Relaxed surfaces of Bi12TaO20 (I23)

Miller indices refer to the conventional cell with roughly a = 10.2 Å. A slab's termination, or an adsorbate's site, needn't be the most stable one. Unless it was free, the lattice is the bulk crystal's, which may come from another functional.

A (411) slab (60 Bi, 100 O and 5 Ta atoms), relaxed in r2SCAN+rVV10 with the first 89 atoms held:
165
Lattice="14.4645 0 0 -7.2322 15.3419 0 0 0 29.5504" pbc="T T F"
Bi 1.132 7.791 11.7
O 4.453 2.457 11.827
O 0 12.17 11.782
O -1.885 7.348 11.985
O 4.486 9.171 12.027
O 9.979 9.171 12.027
O -1.732 14.812 12.114
O 6.396 4.361 12.271
O 7.232 7.451 12.342
O -2.721 11.797 12.303
Bi 5.021 14.101 12.312
O 4.664 11.941 12.353
O 7.232 13.81 12.362
O 1.516 1.347 12.457
O 12.949 1.347 12.457
Bi -1.132 10.449 12.64
Bi 8.642 0.04 12.757
Bi 8.312 5.044 12.835
Bi -1.079 5.053 12.839
O 0.836 5.939 12.83
Bi -4.743 11.208 12.9
O 2.569 13.629 12.95
O -4.511 13.772 13.002
O 1.885 10.614 13.14
Bi 10.853 7.571 13.313
O 8.964 3.024 13.37
O 7.232 10.31 13.352
Bi 5.823 2.175 13.512
O 2.779 7.699 13.68
Bi -2.489 13.856 13.836
Ta 7.232 8.523 13.858
Bi 2.212 3.452 13.971
Bi 3.611 9.606 14.032
Bi -6.1 14.61 14.111
O 0 3.647 14.193
O -2.779 9.276 14.238
O 4.486 0.647 14.437
O 9.979 0.647 14.437
O 5.348 14.167 14.396
O -1.732 6.289 14.524
O 11.743 3.274 14.714
Bi 5.021 5.578 14.722
O -0.836 11.179 14.682
O 4.664 3.418 14.764
O 7.232 5.287 14.773
O 0 14.27 14.752
O 5.716 8.166 14.868
O 8.748 8.166 14.868
Bi 13.332 1.926 15.05
Bi 1.41 6.859 15.168
Bi 1.079 11.862 15.246
Bi 6.153 11.872 15.25
O 8.069 12.758 15.24
Bi 9.721 2.684 15.311
O 2.569 5.106 15.361
O 9.953 5.249 15.413
O 1.885 2.091 15.551
Bi 3.621 14.39 15.724
O 7.232 1.786 15.763
O 1.732 9.842 15.781
Bi -1.41 8.994 15.923
O -4.453 14.517 16.091
Bi -2.489 5.333 16.247
Ta 7.232 0 16.268
Bi 3.611 1.083 16.443
Bi 9.444 10.271 16.382
Bi 8.365 6.086 16.521
O 11.686 0.753 16.649
O 7.232 10.465 16.604
O 5.348 5.643 16.807
O -2.746 7.466 16.848
O 2.746 7.466 16.848
O 5.5 13.107 16.935
O -0.836 2.656 17.093
O 4.511 10.093 17.125
Bi -2.212 12.396 17.133
O 0 5.747 17.163
O -2.569 10.237 17.175
O 0 12.105 17.184
O -1.516 14.985 17.279
O 1.516 14.985 17.279
Bi 6.1 8.744 17.461
Bi -5.823 13.678 17.579
Bi 1.079 3.339 17.657
Bi 6.153 3.349 17.66
O 8.069 4.235 17.651
Bi 2.489 9.503 17.722
O -4.664 11.924 17.772
O 2.721 12.068 17.823
O -1.136 6.046 7.895
Bi 0.792 6.68 8.053
Bi 6.341 6.754 8.163
O 8.307 7.343 8.291
O 1.493 4.828 8.581
Bi -1.328 3.773 8.904
Bi 9.347 5.295 9.205
O 7.175 5.2 9.328
O 3.078 2.426 9.423
O 11.589 2.522 9.537
O 5.554 7.957 9.637
O 5.601 0.603 9.722
Bi -2.228 7.195 9.833
O 4.56 4.959 9.859
O 0.029 7.32 9.936
Bi 9.047 8.834 9.979
O -0.024 0.322 10.099
O 6.234 12.633 10.087
O -2.353 5.13 10.167
Bi 6.054 3.531 10.278
Bi 2.56 4.25 10.282
Bi -0.932 13.956 10.324
Bi 8.055 13.494 10.386
Bi 3.723 0.837 10.636
O 9.85 6.836 10.565
O 2.698 7.06 10.591
O -0.09 3.349 10.719
O 1.038 14.302 10.746
O 9.027 3.939 10.817
O 8.652 11.508 11.157
Bi 6.1 10.752 11.257
Ta -0.009 1.578 11.408
Bi 4.741 7.131 11.361
O 10.135 0.822 11.513
Bi 10.841 2.731 11.5
Bi 2.09 12.141 11.531
O 9.17 8.772 17.794
Bi 3.737 6.047 18.239
O 0.069 8.513 18.158
O 1.765 1.346 18.262
Bi 13.086 0.546 18.356
O 9.775 6.071 18.743
Ta -0.053 6.778 18.699
Bi 4.816 12.106 18.68
Bi -3.628 7.916 18.764
Bi 9.673 1.645 18.865
O 4.578 7.793 18.867
Bi 1.359 13.177 18.949
O -2.048 12.875 19.196
O 5.354 4.608 19.318
O -4.57 14.291 19.284
O 4.663 14.259 19.291
O 7.234 12.656 19.415
O 7.053 2.659 19.548
O -1.676 6.479 19.499
O 4.465 1.42 19.645
O 11.76 1.642 19.578
O 0.051 3.521 19.605
Bi 12.101 3.996 19.727
Bi 8.336 4.751 19.797
O 1.33 6.193 19.903
Bi -1.476 14.916 19.858
O 2.018 15.33 20.025
Bi 2.271 0.906 20.247
O 9.79 3.366 20.231
O 0.029 0.11 20.421
O 2.829 12.668 20.514
O 2.798 3.463 20.624
Bi -3.912 12.737 20.602
Bi 5.062 3.134 20.776
Ta 7.188 13.655 20.961
Bi 1.042 4.492 21.149
Bi 3.713 14.394 21.213
O -2.836 14.358 21.364
O -5.668 13.35 21.845
O 5.623 13.288 21.86

A (100) slab (24 Bi, 40 O and 2 Ta atoms), relaxed in r2SCAN+rVV10 with the first 27 atoms held:
66
Lattice="10.2279 0 0 0 10.2279 0 0 0 26.3076" pbc="T T F"
O 7.67 0.108 11.298
O 2.557 10.12 11.298
O 4.042 4.042 11.6
O 6.186 6.186 11.6
Bi 6.911 1.79 12.476
Bi 3.317 8.438 12.476
O 1.374 2.556 12.564
O 8.854 7.671 12.564
Ta 5.114 5.114 12.672
O 8.854 2.556 12.78
O 1.374 7.671 12.78
Bi 3.317 1.79 12.868
Bi 6.911 8.438 12.868
O 6.186 4.042 13.744
O 4.042 6.186 13.744
O 2.557 0.108 14.045
O 7.67 10.12 14.045
Bi 10.032 1.797 14.462
Bi 1.79 4.918 14.469
Bi 8.438 5.31 14.469
Bi 0.196 8.431 14.462
O 3.172 3.172 14.614
O 7.056 7.056 14.614
O 5.222 1.374 15.229
O 0.108 3.74 15.228
O 10.12 6.488 15.228
O 5.006 8.854 15.229
O 3.812 2.521 7.85
O 6.415 7.707 7.85
Bi 1.915 3.256 7.957
Bi 8.313 6.972 7.957
O 2.456 4.983 8.931
O 7.772 5.245 8.931
Bi 5.603 3.37 9.047
Bi 4.625 6.858 9.047
Bi 3.422 0.372 9.397
Bi 6.806 9.855 9.397
O 1.831 1.911 9.589
O 8.397 8.317 9.589
O 5.054 1.451 10.154
O 10.093 3.718 10.183
O 0.135 6.51 10.183
O 5.174 8.777 10.154
O 7.06 3.216 10.793
O 3.168 7.012 10.793
Bi 8.396 4.927 10.898
Bi 1.832 5.301 10.898
Bi 0.116 1.847 11.017
Bi 10.112 8.381 11.017
O 8.319 1.881 15.782
O 1.909 8.347 15.782
Bi 5.289 3.359 15.924
Bi 4.939 6.869 15.924
Bi 6.946 0.139 16.036
Bi 3.282 10.089 16.036
O 7.434 4.604 16.162
O 2.794 5.624 16.162
O 1.057 1.011 16.454
O 9.171 9.217 16.454
Ta 0 0 17.599
O 6.38 2.372 17.551
Bi 8.325 3.075 17.579
Bi 1.902 7.153 17.579
O 3.847 7.856 17.551
O 9.073 1.123 18.512
O 1.155 9.105 18.512
